Relaxed structures from a DFT study of Ir(CH2CHCH) adsorbed on Si-terminated IrSi(011) (axes b < a < c)

They can include metastable forms and reference structures, such as a clean host or a free molecule. Learned potentials proposed many of the starting structures, and made any amorphous part.

A slab (C3H4Ir49Si48), relaxed in rev-vdW-DF2 with the first 48 atoms held:
104
Lattice="13.176 0 0 -5.5698 11.9409 0 0 0 25" pbc="T T F"
Si 6.923 2.416 6
Si -0.296 2.818 6
Si 2.237 5.401 6
Si 8.194 5.803 6
Si -2.449 8.386 6
Si 3.507 8.788 6
Si 6.04 11.371 6
Si -1.179 11.774 6
Ir 0.398 0.6 6.788
Ir 4.62 2.107 6.788
Ir 8.888 3.585 6.788
Ir -0.066 5.092 6.788
Ir 4.201 6.571 6.788
Ir 8.423 8.078 6.788
Ir -0.485 9.556 6.788
Ir 3.737 11.063 6.788
Ir 6.696 0.194 7.05
Ir 10.963 1.672 7.05
Ir 2.009 3.179 7.05
Ir 6.277 4.657 7.05
Ir -2.677 6.164 7.05
Ir 1.59 7.643 7.05
Ir 5.812 9.15 7.05
Ir -3.096 10.628 7.05
Si 2.703 0.961 7.837
Si 8.66 1.364 7.837
Si 11.193 3.947 7.837
Si 3.973 4.349 7.837
Si 6.506 6.932 7.837
Si -0.713 7.334 7.837
Si 1.82 9.917 7.837
Si 7.777 10.319 7.837
Si 12.434 0.724 8.916
Si 5.215 1.126 8.916
Si 7.747 3.709 8.916
Si 0.528 4.111 8.916
Si 3.061 6.694 8.916
Si 9.018 7.096 8.916
Si -1.625 9.68 8.916
Si 4.331 10.082 8.916
Ir 10.131 0.415 9.704
Ir 1.222 1.894 9.704
Ir 5.444 3.401 9.704
Ir 9.712 4.879 9.704
Ir 0.758 6.386 9.704
Ir 5.025 7.864 9.704
Ir -3.929 9.371 9.704
Ir 0.339 10.849 9.704
Ir 7.532 1.515 9.924
Ir -1.381 2.974 9.931
Ir 2.842 4.49 9.918
Ir 7.114 5.961 9.913
Ir -1.849 7.478 9.916
Ir 2.438 8.983 9.946
Ir 6.63 10.454 9.902
Ir -2.264 11.932 9.904
Si 3.518 2.264 10.737
Si -1.181 5.265 10.735
Si 4.827 5.623 10.745
Si 7.344 8.23 10.747
Si 0.123 8.631 10.732
Si 9.532 2.632 10.787
Si 2.611 11.268 10.771
Si -4.58 11.609 10.781
Si 3.889 8.039 11.834
Si 5.256 11.447 11.757
Si 0.126 2.12 11.873
Si 6.151 2.482 11.874
Si 8.597 5.134 11.887
Si 1.447 5.46 11.883
Si -3.273 8.48 11.921
Si -0.772 11.084 11.878
Ir 5.922 9.212 12.527
Ir 6.874 0.261 12.633
Ir 2.172 3.254 12.576
Ir 6.303 4.83 12.591
Ir -2.537 6.251 12.588
Ir 1.579 7.787 12.563
Ir -3.105 10.799 12.557
Ir 11.031 1.821 12.672
Ir 3.312 10.173 12.745
Ir 4.216 1.33 12.793
Ir 8.377 2.87 12.82
Ir -0.5 4.309 12.777
Ir 3.689 5.853 12.81
Ir 7.992 7.341 12.838
Ir -1.015 8.848 12.785
Ir 7.531 11.878 12.938
Si 4.43 3.607 13.418
Si 10.354 4.027 13.42
Si -0.28 6.594 13.406
Si 5.674 7.004 13.427
Si 0.98 9.985 13.432
Si 1.917 1.047 13.463
Si 8.2 9.602 13.677
Si 8.911 0.743 13.778
Ir 5.183 11.41 14.179
C 7.665 10.586 15.183
H 5.227 8.967 15.415
H -4.698 11.197 15.592
C 5.202 10 15.772
C 6.435 10.743 15.904
H 4.445 10.183 16.539
H 6.467 11.501 16.696

A slab (C3H4Ir49Si48), relaxed in rev-vdW-DF2 with the first 48 atoms held:
104
Lattice="13.176 0 0 -5.5698 11.9409 0 0 0 25" pbc="T T F"
Si 6.923 2.416 6
Si -0.296 2.818 6
Si 2.237 5.401 6
Si 8.194 5.803 6
Si -2.449 8.386 6
Si 3.507 8.788 6
Si 6.04 11.371 6
Si -1.179 11.774 6
Ir 0.398 0.6 6.788
Ir 4.62 2.107 6.788
Ir 8.888 3.585 6.788
Ir -0.066 5.092 6.788
Ir 4.201 6.571 6.788
Ir 8.423 8.078 6.788
Ir -0.485 9.556 6.788
Ir 3.737 11.063 6.788
Ir 6.696 0.194 7.05
Ir 10.963 1.672 7.05
Ir 2.009 3.179 7.05
Ir 6.277 4.657 7.05
Ir -2.677 6.164 7.05
Ir 1.59 7.643 7.05
Ir 5.812 9.15 7.05
Ir -3.096 10.628 7.05
Si 2.703 0.961 7.837
Si 8.66 1.364 7.837
Si 11.193 3.947 7.837
Si 3.973 4.349 7.837
Si 6.506 6.932 7.837
Si -0.713 7.334 7.837
Si 1.82 9.917 7.837
Si 7.777 10.319 7.837
Si 12.434 0.724 8.916
Si 5.215 1.126 8.916
Si 7.747 3.709 8.916
Si 0.528 4.111 8.916
Si 3.061 6.694 8.916
Si 9.018 7.096 8.916
Si -1.625 9.68 8.916
Si 4.331 10.082 8.916
Ir 10.131 0.415 9.704
Ir 1.222 1.894 9.704
Ir 5.444 3.401 9.704
Ir 9.712 4.879 9.704
Ir 0.758 6.386 9.704
Ir 5.025 7.864 9.704
Ir -3.929 9.371 9.704
Ir 0.339 10.849 9.704
Ir 7.521 1.498 9.917
Ir -1.362 3.006 9.94
Ir 7.121 5.964 9.909
Ir -1.854 7.469 9.91
Ir 2.429 8.951 9.911
Ir 6.636 10.45 9.913
Ir -2.263 11.928 9.91
Ir 2.846 4.493 9.97
Si 3.515 2.257 10.743
Si 9.503 2.653 10.725
Si 4.843 5.656 10.719
Si 0.114 8.635 10.719
Si 2.624 11.227 10.735
Si -4.553 11.592 10.732
Si -1.2 5.274 10.767
Si 7.305 8.237 10.758
Si 1.378 5.388 11.781
Si 3.939 8.054 11.845
Si 0.104 2.066 11.863
Si 6.116 2.449 11.875
Si 8.569 5.085 11.879
Si -3.273 8.41 11.881
Si -0.792 11.071 11.887
Si 5.24 11.39 11.882
Ir 1.577 7.749 12.45
Ir 6.831 0.231 12.584
Ir 10.947 1.797 12.555
Ir 6.238 4.815 12.552
Ir -2.527 6.192 12.611
Ir 5.951 9.181 12.6
Ir -3.097 10.755 12.569
Ir 2.117 3.2 12.707
Ir 4.174 1.316 12.798
Ir 8.343 2.838 12.773
Ir -0.491 4.202 12.793
Ir 3.607 5.816 12.767
Ir 7.975 7.25 12.806
Ir -1.029 8.799 12.779
Ir 3.296 10.238 12.772
Ir 7.472 11.781 12.781
Si 9.085 0.585 13.401
Si 4.442 3.585 13.447
Si 10.321 3.983 13.42
Si 8.196 9.54 13.425
Si 0.962 9.935 13.396
Si 1.832 0.981 13.458
Si 5.688 6.946 13.636
Si -0.463 6.674 13.691
Ir 1.353 5.415 14.275
C 4.092 6.835 14.623
H 3.669 7.854 14.616
C 3.299 5.965 15.483
H 3.733 5.023 15.837
C 2.064 6.42 16.042
H 1.861 7.495 16.031
H 1.656 5.89 16.91

A slab (C3H4Ir49Si48), relaxed in rev-vdW-DF2 with the first 48 atoms held:
104
Lattice="13.176 0 0 -5.5698 11.9409 0 0 0 25" pbc="T T F"
Si 6.923 2.416 6
Si -0.296 2.818 6
Si 2.237 5.401 6
Si 8.194 5.803 6
Si -2.449 8.386 6
Si 3.507 8.788 6
Si 6.04 11.371 6
Si -1.179 11.774 6
Ir 0.398 0.6 6.788
Ir 4.62 2.107 6.788
Ir 8.888 3.585 6.788
Ir -0.066 5.092 6.788
Ir 4.201 6.571 6.788
Ir 8.423 8.078 6.788
Ir -0.485 9.556 6.788
Ir 3.737 11.063 6.788
Ir 6.696 0.194 7.05
Ir 10.963 1.672 7.05
Ir 2.009 3.179 7.05
Ir 6.277 4.657 7.05
Ir -2.677 6.164 7.05
Ir 1.59 7.643 7.05
Ir 5.812 9.15 7.05
Ir -3.096 10.628 7.05
Si 2.703 0.961 7.837
Si 8.66 1.364 7.837
Si 11.193 3.947 7.837
Si 3.973 4.349 7.837
Si 6.506 6.932 7.837
Si -0.713 7.334 7.837
Si 1.82 9.917 7.837
Si 7.777 10.319 7.837
Si 12.434 0.724 8.916
Si 5.215 1.126 8.916
Si 7.747 3.709 8.916
Si 0.528 4.111 8.916
Si 3.061 6.694 8.916
Si 9.018 7.096 8.916
Si -1.625 9.68 8.916
Si 4.331 10.082 8.916
Ir 10.131 0.415 9.704
Ir 1.222 1.894 9.704
Ir 5.444 3.401 9.704
Ir 9.712 4.879 9.704
Ir 0.758 6.386 9.704
Ir 5.025 7.864 9.704
Ir -3.929 9.371 9.704
Ir 0.339 10.849 9.704
Ir 7.548 1.519 9.939
Ir -1.375 2.977 9.918
Ir 2.833 4.488 9.909
Ir 7.112 5.954 9.906
Ir -1.849 7.471 9.925
Ir 2.431 8.943 9.913
Ir 6.638 10.463 9.91
Ir -2.262 11.932 9.918
Si 3.494 2.272 10.736
Si 4.783 5.662 10.743
Si 7.3 8.252 10.718
Si 0.144 8.616 10.735
Si 2.645 11.216 10.731
Si -4.562 11.61 10.739
Si 9.547 2.632 10.768
Si -1.177 5.256 10.771
Si 6.083 2.423 11.833
Si 8.602 5.08 11.763
Si 0.066 2.136 11.892
Si 1.445 5.467 11.902
Si 3.946 8.067 11.936
Si -3.256 8.463 11.861
Si -0.797 11.071 11.88
Si 5.242 11.449 11.892
Ir 6.281 4.743 12.486
Ir 6.83 0.235 12.559
Ir 2.141 3.258 12.577
Ir -2.563 6.255 12.607
Ir 1.608 7.792 12.587
Ir 5.968 9.197 12.584
Ir -3.105 10.785 12.58
Ir 10.934 1.867 12.666
Ir 4.175 1.322 12.798
Ir 8.277 2.83 12.761
Ir -0.525 4.317 12.831
Ir 3.725 5.859 12.844
Ir 7.996 7.312 12.765
Ir -1.009 8.83 12.779
Ir 3.318 10.275 12.788
Ir 7.47 11.828 12.793
Si 9.071 0.621 13.445
Si 1.83 1.044 13.414
Si 4.376 3.607 13.407
Si -0.301 6.6 13.416
Si 8.189 9.58 13.44
Si 0.971 9.983 13.411
Si 10.368 4.01 13.651
Si 5.731 6.965 13.716
Ir 8.342 5.142 14.279
C 6.723 6.463 15.276
H 6.008 4.392 15.545
C 6.812 5.105 15.759
H 7.229 7.25 15.847
C 8.019 4.631 16.369
H 8.065 3.579 16.659
H 8.654 5.304 16.954

A slab (C3H4Ir49Si48), relaxed in rev-vdW-DF2 with the first 48 atoms held:
104
Lattice="13.176 0 0 -5.5698 11.9409 0 0 0 25" pbc="T T F"
Si 6.923 2.416 6
Si -0.296 2.818 6
Si 2.237 5.401 6
Si 8.194 5.803 6
Si -2.449 8.386 6
Si 3.507 8.788 6
Si 6.04 11.371 6
Si -1.179 11.774 6
Ir 0.398 0.6 6.788
Ir 4.62 2.107 6.788
Ir 8.888 3.585 6.788
Ir -0.066 5.092 6.788
Ir 4.201 6.571 6.788
Ir 8.423 8.078 6.788
Ir -0.485 9.556 6.788
Ir 3.737 11.063 6.788
Ir 6.696 0.194 7.05
Ir 10.963 1.672 7.05
Ir 2.009 3.179 7.05
Ir 6.277 4.657 7.05
Ir -2.677 6.164 7.05
Ir 1.59 7.643 7.05
Ir 5.812 9.15 7.05
Ir -3.096 10.628 7.05
Si 2.703 0.961 7.837
Si 8.66 1.364 7.837
Si 11.193 3.947 7.837
Si 3.973 4.349 7.837
Si 6.506 6.932 7.837
Si -0.713 7.334 7.837
Si 1.82 9.917 7.837
Si 7.777 10.319 7.837
Si 12.434 0.724 8.916
Si 5.215 1.126 8.916
Si 7.747 3.709 8.916
Si 0.528 4.111 8.916
Si 3.061 6.694 8.916
Si 9.018 7.096 8.916
Si -1.625 9.68 8.916
Si 4.331 10.082 8.916
Ir 10.131 0.415 9.704
Ir 1.222 1.894 9.704
Ir 5.444 3.401 9.704
Ir 9.712 4.879 9.704
Ir 0.758 6.386 9.704
Ir 5.025 7.864 9.704
Ir -3.929 9.371 9.704
Ir 0.339 10.849 9.704
Ir -1.37 2.976 9.914
Ir 2.841 4.482 9.919
Ir 7.112 5.963 9.914
Ir -1.831 7.493 9.934
Ir 2.424 8.951 9.915
Ir 6.642 10.46 9.908
Ir -2.27 11.923 9.923
Ir 7.526 1.499 9.993
Si 9.539 2.652 10.731
Si -1.165 5.257 10.745
Si 4.816 5.641 10.747
Si 7.31 8.244 10.738
Si -4.56 11.613 10.746
Si 3.516 2.262 10.791
Si 0.153 8.634 10.768
Si 2.61 11.23 10.764
Si -3.275 8.475 11.847
Si -0.743 11.199 11.769
Si 0.145 2.163 11.886
Si 6.124 2.522 11.896
Si 8.601 5.135 11.879
Si 1.454 5.501 11.883
Si 3.904 8.14 11.868
Si 5.315 11.492 11.86
Ir 11.025 1.872 12.616
Ir 2.175 3.308 12.616
Ir 6.299 4.862 12.594
Ir -2.54 6.246 12.577
Ir 1.583 7.852 12.613
Ir 5.959 9.273 12.571
Ir -3.04 10.789 12.688
Ir 8.384 2.873 12.757
Ir -0.475 4.352 12.813
Ir 3.685 5.904 12.806
Ir 7.995 7.334 12.805
Ir -1.104 8.78 12.769
Ir 3.319 10.348 12.803
Ir 7.54 11.841 12.829
Ir 6.782 0.402 12.961
Ir 4.192 1.443 12.982
Si 9.172 0.655 13.371
Si 10.343 4.058 13.408
Si -0.282 6.627 13.433
Si 5.657 7.068 13.417
Si 1.859 1.102 13.491
Si 4.421 3.716 13.472
Si 8.211 9.598 13.456
Si 1.286 9.795 13.907
Ir -0.816 10.985 14.138
C 6.869 0.809 15.11
H 6.497 1.829 15.263
H 7.903 0.75 15.5
C 0.665 10.305 15.572
C 0.422 11.719 15.723
H 0.283 9.604 16.319
H 5.384 0.103 16.58

A slab (C3H4Ir49Si48), relaxed in rev-vdW-DF2 with the first 48 atoms held:
104
Lattice="13.176 0 0 -5.5698 11.9409 0 0 0 25" pbc="T T F"
Si 6.923 2.416 6
Si -0.296 2.818 6
Si 2.237 5.401 6
Si 8.194 5.803 6
Si -2.449 8.386 6
Si 3.507 8.788 6
Si 6.04 11.371 6
Si -1.179 11.774 6
Ir 0.398 0.6 6.788
Ir 4.62 2.107 6.788
Ir 8.888 3.585 6.788
Ir -0.066 5.092 6.788
Ir 4.201 6.571 6.788
Ir 8.423 8.078 6.788
Ir -0.485 9.556 6.788
Ir 3.737 11.063 6.788
Ir 6.696 0.194 7.05
Ir 10.963 1.672 7.05
Ir 2.009 3.179 7.05
Ir 6.277 4.657 7.05
Ir -2.677 6.164 7.05
Ir 1.59 7.643 7.05
Ir 5.812 9.15 7.05
Ir -3.096 10.628 7.05
Si 2.703 0.961 7.837
Si 8.66 1.364 7.837
Si 11.193 3.947 7.837
Si 3.973 4.349 7.837
Si 6.506 6.932 7.837
Si -0.713 7.334 7.837
Si 1.82 9.917 7.837
Si 7.777 10.319 7.837
Si 12.434 0.724 8.916
Si 5.215 1.126 8.916
Si 7.747 3.709 8.916
Si 0.528 4.111 8.916
Si 3.061 6.694 8.916
Si 9.018 7.096 8.916
Si -1.625 9.68 8.916
Si 4.331 10.082 8.916
Ir 10.131 0.415 9.704
Ir 1.222 1.894 9.704
Ir 5.444 3.401 9.704
Ir 9.712 4.879 9.704
Ir 0.758 6.386 9.704
Ir 5.025 7.864 9.704
Ir -3.929 9.371 9.704
Ir 0.339 10.849 9.704
Ir 7.528 1.497 9.918
Ir -1.373 2.981 9.917
Ir 2.862 4.519 9.942
Ir 7.119 5.976 9.92
Ir -1.847 7.478 9.911
Ir 2.412 8.932 9.922
Ir 6.649 10.463 9.933
Ir -2.257 11.937 9.92
Si 3.514 2.278 10.75
Si 9.508 2.652 10.743
Si -1.176 5.266 10.743
Si 4.847 5.655 10.762
Si 7.286 8.263 10.776
Si 0.129 8.621 10.764
Si 2.642 11.212 10.786
Si -4.541 11.608 10.756
Si 3.899 8.149 11.778
Si 0.124 2.162 11.884
Si 6.147 2.495 11.882
Si 8.606 5.141 11.864
Si 1.43 5.525 11.872
Si -3.195 8.517 11.884
Si -0.754 11.117 11.887
Si 5.267 11.476 11.877
Ir 6.876 0.306 12.614
Ir 10.996 1.874 12.595
Ir 2.166 3.29 12.594
Ir 6.278 4.839 12.581
Ir -2.522 6.29 12.58
Ir 5.931 9.286 12.629
Ir -3.064 10.824 12.625
Ir 1.642 7.828 12.745
Ir 4.212 1.359 12.81
Ir 8.385 2.905 12.802
Ir -0.484 4.354 12.803
Ir 3.623 5.866 12.775
Ir 8.015 7.332 12.802
Ir -0.962 8.875 12.837
Ir 7.509 11.861 12.809
Ir 3.347 10.358 12.938
Si 9.126 0.7 13.449
Si 1.867 1.089 13.418
Si 4.411 3.65 13.412
Si 10.355 4.077 13.417
Si 8.208 9.61 13.42
Si -0.274 6.623 13.464
Si 0.989 10.061 13.466
Si 6.041 6.725 13.948
Ir 4.033 8.017 14.221
C 5.393 7.11 15.645
H 6.017 9.247 15.7
C 5.22 8.528 15.908
C 3.905 8.995 16.202
H 4.896 6.363 16.275
H 3.737 10.071 16.28
H 3.199 8.366 16.753
